Relaxed surfaces of Sb2AsTe (P-3m1)

Miller indices refer to the conventional cell with roughly a = 4.1 Å, c = 46.8 Å. A slab's termination, or an adsorbate's site, needn't be the most stable one. Unless it was free, the lattice is the bulk crystal's, which may come from another functional.

A (0001) slab (6 As, 12 Sb and 6 Te atoms), relaxed in r2SCAN+rVV10:
24
Lattice="4.1599 0 0 -2.08 3.6026 0 0 0 57.6218" pbc="T T F"
Te 0 2.402 7.102
Sb 0 0 8.835
Te 2.08 1.201 10.882
Sb 0 2.402 12.911
Te 0 0 14.679
Sb 2.08 1.201 17.333
As 0 2.402 18.685
Sb 0 0 20.878
As 2.08 1.201 22.222
Sb 0 2.402 24.419
As 0 0 25.763
Sb 2.08 1.201 28.021
Sb 0 2.402 29.601
As 0 0 31.858
Sb 2.08 1.201 33.203
As 0 2.402 35.399
Sb 0 0 36.744
As 2.08 1.201 38.937
Sb 0 2.402 40.289
Te 0 0 42.943
Sb 2.08 1.201 44.711
Te 0 2.402 46.74
Sb 0 0 48.786
Te 2.08 1.201 50.52
